Relaxed structures from a DFT study of cleavage through a sheet of Ni on Al sites in the (111) plane of Al (Fm-3m); 3.63 Ni per nm² or 1 per 4 primitive cells of the plane, neutral cell, cut between atomic planes 2.30 Å apart

They can include metastable forms, forms that only their symmetry keeps from distorting, and reference structures, such as a clean host or a free molecule. Many lattices were held, and may come from another functional. Learned potentials proposed many of the starting structures, and made any amorphous part.

A slab (27 Al and 1 Ni atoms), relaxed in r2SCAN with the first 4 atoms held:
28
Lattice="5.6401 0 0 2.82 4.8844 0 0 0 26.3" pbc="T T F"
Al 1.41 0.814 13.158
Al 4.23 0.814 13.158
Al 2.82 3.256 13.158
Al 5.64 3.256 13.158
Al 1.412 0.81 6.205
Al 4.232 0.811 6.204
Al 2.823 3.252 6.204
Al 5.642 3.252 6.204
Al 2.824 1.626 8.532
Al 5.643 1.626 8.532
Al 4.233 4.067 8.532
Al 7.053 4.068 8.528
Al 1.411 2.44 10.842
Al 4.231 2.44 10.836
Al 2.822 4.883 10.842
Al 5.641 4.883 10.842
Al 2.811 1.626 15.475
Al 5.643 1.625 15.476
Al 4.227 4.079 15.476
Al 7.048 4.072 15.473
Al 4.224 2.445 17.705
Al 2.806 0.007 17.789
Al 5.644 0.009 17.796
Al 7.045 2.436 17.789
Ni 1.414 0.826 19.665
Al 4.213 0.83 20.039
Al 2.819 3.249 20.039
Al 5.614 3.252 20.037

A periodic cell of the crystal with a sheet of the guest (Al27Ni), relaxed in r2SCAN with its height free:
{"group": "R-3m", "cell": {"a": 5.64, "c": 47.728}, "sites": [["Al", "6c", 0, 0, 0.1427], ["Al", "6c", 0, 0, 0.2859], ["Al", "6c", 0, 0, 0.4274], ["Al", "9e", 0, 0.5, 0], ["Al", "18h", 0, 0.5, 0.8574], ["Al", "18h", 0.0017, 0.5009, 0.5724], ["Al", "18h", 0.0055, 0.5028, 0.7122], ["Ni", "3a", 0, 0, 0]]}
